Relaxed surfaces of AuZr3 (Pm-3m)

Miller indices refer to the conventional cell with roughly a = 4.4 Å. A slab's termination, or an adsorbate's site, needn't be the most stable one. Unless it was free, the lattice is the bulk crystal's, which may come from another functional.

A (111) slab (6 Au and 18 Zr atoms), relaxed in r2SCAN with the first 8 atoms held:
24
Lattice="6.1824 0 0 3.0912 5.3541 0 0 0 27.6198" pbc="T T F"
Au 3.091 1.785 12.548
Zr 6.182 1.785 12.548
Zr 4.637 4.462 12.548
Zr 7.728 4.462 12.548
Au 0 0 15.072
Zr 3.091 0 15.072
Zr 1.546 2.677 15.072
Zr 4.637 2.677 15.072
Zr 4.671 2.697 7.518
Zr 7.694 2.697 7.518
Zr 6.182 5.315 7.518
Au 0 0 7.645
Zr 1.562 0.902 10.023
Zr 4.621 0.902 10.023
Zr 3.091 3.551 10.023
Au 6.182 3.569 10.017
Zr 1.529 0.883 17.596
Zr 4.653 0.883 17.596
Zr 3.091 3.588 17.596
Au 6.182 3.569 17.602
Au 3.091 1.785 19.975
Zr 6.182 1.824 20.102
Zr 4.671 4.442 20.102
Zr 7.694 4.442 20.102

A (100) slab (4 Au and 12 Zr atoms), relaxed in r2SCAN with the first 8 atoms held:
16
Lattice="4.3716 0 0 0 4.3716 0 0 0 30.3006" pbc="T T F"
Zr 2.186 0 11.872
Zr 0 2.186 11.872
Au 0 0 14.057
Zr 2.186 2.186 14.057
Zr 2.186 0 16.243
Zr 0 2.186 16.243
Au 0 0 18.429
Zr 2.186 2.186 18.429
Zr 2.186 0 7.512
Zr 0 2.186 7.512
Au 0 0 9.688
Zr 2.186 2.186 9.659
Zr 2.186 0 20.657
Zr 0 2.186 20.657
Au 0 0 22.632
Zr 2.186 2.186 22.887

A (311) slab (8 Au and 24 Zr atoms), relaxed in r2SCAN with the first 16 atoms held:
32
Lattice="6.1824 0 0 3.0912 10.2523 0 0 0 24.2266" pbc="T T F"
Au 3.091 4.66 10.136
Zr 6.182 4.66 10.136
Zr 4.637 9.786 10.136
Zr 7.728 9.786 10.136
Zr 3.091 1.864 11.454
Au 6.182 1.864 11.454
Zr 4.637 6.99 11.454
Zr 7.728 6.99 11.454
Zr 1.546 4.194 12.772
Zr 4.637 4.194 12.772
Zr 3.091 9.32 12.772
Au 6.182 9.32 12.772
Zr 1.546 1.398 14.09
Zr 4.637 1.398 14.09
Au 3.091 6.524 14.09
Zr 6.182 6.524 14.09
Zr 6.182 9.939 7.575
Au 6.182 0.119 7.718
Zr 1.615 5.179 7.681
Zr 4.567 5.179 7.681
Zr 3.091 7.583 8.585
Zr 1.6 2.323 8.717
Zr 4.582 2.323 8.717
Au 6.182 7.411 8.79
Au 6.182 3.774 15.437
Zr 4.582 8.861 15.51
Zr 7.783 8.861 15.51
Zr 3.091 3.601 15.642
Au 3.091 0.813 16.509
Zr 4.567 6.005 16.546
Zr 7.798 6.005 16.546
Zr 6.182 1.245 16.652

A (211) slab (14 Au and 42 Zr atoms), relaxed in r2SCAN with the first 20 atoms held:
56
Lattice="6.1824 0 0 0 15.1437 0 0 0 27.4929" pbc="T T F"
Au 0 5.048 11.962
Zr 3.091 5.048 11.962
Au 0 12.62 11.962
Zr 3.091 12.62 11.962
Zr 1.546 0 12.854
Zr 4.637 0 12.854
Zr 1.546 7.572 12.854
Zr 4.637 7.572 12.854
Zr 0 2.524 13.746
Au 3.091 2.524 13.746
Zr 0 10.096 13.746
Au 3.091 10.096 13.746
Zr 1.546 5.048 14.639
Zr 4.637 5.048 14.639
Zr 1.546 12.62 14.639
Zr 4.637 12.62 14.639
Au 0 0 15.531
Zr 3.091 0 15.531
Au 0 7.572 15.531
Zr 3.091 7.572 15.531
Zr 1.6 0.203 7.795
Zr 4.583 0.203 7.795
Zr 3.091 2.663 8.292
Zr 3.091 9.731 8.549
Au 0 2.559 8.555
Au 0 10.213 8.657
Zr 1.621 12.579 9.142
Zr 4.562 12.579 9.142
Zr 1.486 5.095 9.325
Zr 4.696 5.095 9.325
Zr 0 7.64 9.996
Au 3.091 7.477 10.166
Zr 0 14.935 10.296
Au 3.091 15.134 10.263
Zr 1.56 2.507 11.046
Zr 4.622 2.507 11.046
Zr 1.582 10.113 11.114
Zr 4.6 10.113 11.114
Zr 1.56 2.541 16.447
Zr 4.622 2.541 16.447
Zr 1.582 10.079 16.379
Zr 4.6 10.079 16.379
Au 3.091 5.058 17.23
Zr 0 5.256 17.197
Au 3.091 12.714 17.327
Zr 0 12.551 17.497
Zr 1.486 15.097 18.168
Zr 4.696 15.097 18.168
Zr 1.621 7.613 18.351
Zr 4.562 7.613 18.351
Au 0 9.979 18.836
Au 0 2.489 18.938
Zr 3.091 10.46 18.944
Zr 3.091 2.385 19.201
Zr 1.6 4.845 19.698
Zr 4.583 4.845 19.698

A (310) slab (16 Au and 48 Zr atoms), relaxed in r2SCAN with the first 20 atoms held:
64
Lattice="8.7432 0 0 0 13.8243 0 0 0 26.0594" pbc="T T F"
Au 0 1.382 11.647
Au 4.372 1.382 11.647
Zr 0 8.295 11.647
Zr 4.372 8.295 11.647
Zr 2.186 6.221 12.338
Zr 6.557 6.221 12.338
Zr 2.186 13.133 12.338
Zr 6.557 13.133 12.338
Zr 0 4.147 13.03
Zr 4.372 4.147 13.03
Au 0 11.059 13.03
Au 4.372 11.059 13.03
Zr 2.186 2.074 13.721
Zr 6.557 2.074 13.721
Zr 2.186 8.986 13.721
Zr 6.557 8.986 13.721
Zr 0 0 14.412
Zr 4.372 0 14.412
Au 0 6.912 14.412
Au 4.372 6.912 14.412
Au 0 13.489 7.88
Zr 0 6.728 7.999
Zr 2.01 11.263 8.235
Zr 6.733 11.263 8.235
Zr 2.463 4.759 8.268
Zr 6.281 4.759 8.268
Zr 0 2.865 8.748
Zr 4.372 2.557 8.946
Au 0 9.426 9.002
Au 4.372 9.876 8.979
Zr 2.463 7.685 9.372
Zr 6.28 7.685 9.372
Zr 2.039 0.702 9.555
Zr 6.704 0.702 9.555
Zr 4.372 12.642 10.072
Au 4.372 5.54 10.247
Au 0 5.528 10.365
Zr 0 12.318 10.398
Zr 2.142 3.443 10.934
Zr 6.601 3.443 10.934
Zr 2.232 10.367 11.019
Zr 6.511 10.367 11.019
Zr 2.14 11.752 15.04
Zr 6.604 11.752 15.04
Zr 2.229 4.852 15.125
Zr 6.514 4.852 15.125
Au 4.372 2.766 15.695
Zr 4.372 9.801 15.661
Au 0 2.755 15.812
Zr 0 9.476 15.987
Zr 2.332 7.592 16.504
Zr 6.411 7.592 16.504
Zr 1.909 0.609 16.688
Zr 6.834 0.609 16.688
Zr 0 5.738 17.114
Au 0 12.243 17.08
Au 4.372 12.693 17.057
Zr 4.372 5.429 17.311
Zr 1.909 3.536 17.791
Zr 6.834 3.536 17.791
Zr 2.362 10.856 17.824
Zr 6.381 10.856 17.824
Zr 4.372 1.567 18.06
Au 4.372 8.63 18.179

A (211) slab (7 Au and 21 Zr atoms), relaxed in r2SCAN with the first 12 atoms held:
28
Lattice="6.1824 0 0 0 7.5719 0 0 0 26.6006" pbc="T T F"
Zr 1.546 2.524 11.069
Zr 4.637 2.524 11.069
Au 0 5.048 11.962
Zr 3.091 5.048 11.962
Zr 1.546 0 12.854
Zr 4.637 0 12.854
Zr 0 2.524 13.746
Au 3.091 2.524 13.746
Zr 1.546 5.048 14.639
Zr 4.637 5.048 14.639
Au 0 0 15.531
Zr 3.091 0 15.531
Zr 1.6 0.086 7.762
Zr 4.583 0.086 7.762
Zr 3.091 2.539 8.224
Au 0 2.474 8.547
Zr 1.546 4.986 9.213
Zr 4.637 4.986 9.213
Au 3.091 0.004 10.248
Zr 0 7.447 10.271
Zr 1.565 2.54 16.35
Zr 4.618 2.54 16.35
Au 3.091 5.133 17.363
Zr 0 5.069 17.463
Zr 1.572 7.52 18.183
Zr 4.61 7.52 18.183
Au 0 2.352 18.752
Zr 3.091 2.794 18.865

A (221) slab (7 Au and 21 Zr atoms), relaxed in r2SCAN:
28
Lattice="6.1824 0 0 3.0912 9.2736 0 0 0 25.2004" pbc="T T F"
Zr 3.283 1.281 7.938
Zr 3.28 8.597 8.326
Au 6.264 7.957 8.553
Zr 4.781 5.589 8.883
Zr 8.012 5.797 9.007
Zr 6.286 2.747 9.303
Au 3.209 3.255 9.692
Zr 1.659 0.543 10.504
Zr 4.775 0.477 10.491
Au 3.172 7.202 11.14
Zr 6.191 7.112 11.296
Zr 1.504 4.486 11.738
Zr 4.682 4.587 11.803
Zr 3.162 2.061 12.6
Au 6.206 2.061 12.6
Zr 7.774 8.808 13.397
Zr 4.595 8.909 13.462
Zr 3.099 6.283 13.905
Au 6.263 6.193 14.06
Zr 1.659 3.578 14.697
Zr 4.775 3.645 14.71
Au 3.209 0.867 15.508
Zr 6.286 1.375 15.897
Zr 4.92 7.598 16.194
Zr 7.872 7.806 16.318
Au 3.173 5.438 16.647
Zr 6.371 4.799 16.874
Zr 3.283 2.841 17.263

A (110) slab (10 Au and 30 Zr atoms), relaxed in r2SCAN with the first 20 atoms held:
40
Lattice="6.1824 0 0 0 8.7432 0 0 0 30.456" pbc="T T F"
Zr 1.546 2.186 12.137
Zr 4.637 2.186 12.137
Zr 1.546 6.557 12.137
Zr 4.637 6.557 12.137
Au 0 0 13.682
Zr 3.091 0 13.682
Au 0 4.372 13.682
Zr 3.091 4.372 13.682
Zr 1.546 2.186 15.228
Zr 4.637 2.186 15.228
Zr 1.546 6.557 15.228
Zr 4.637 6.557 15.228
Zr 0 0 16.774
Au 3.091 0 16.774
Zr 0 4.372 16.774
Au 3.091 4.372 16.774
Zr 1.546 2.186 18.319
Zr 4.637 2.186 18.319
Zr 1.546 6.557 18.319
Zr 4.637 6.557 18.319
Au 0 0 7.939
Zr 3.091 0 7.903
Zr 1.584 2.351 9.008
Zr 4.598 2.351 9.008
Zr 1.584 6.392 9.008
Zr 4.598 6.392 9.008
Au 3.091 4.372 10.529
Zr 0 0 10.625
Au 3.091 0 10.646
Zr 0 4.372 10.597
Au 0 4.372 19.81
Zr 3.091 4.372 19.831
Au 0 0 19.927
Zr 3.091 0 19.859
Zr 1.507 2.021 21.448
Zr 4.675 2.021 21.448
Zr 1.507 6.722 21.448
Zr 4.675 6.722 21.448
Au 3.091 4.372 22.517
Zr 0 4.372 22.553
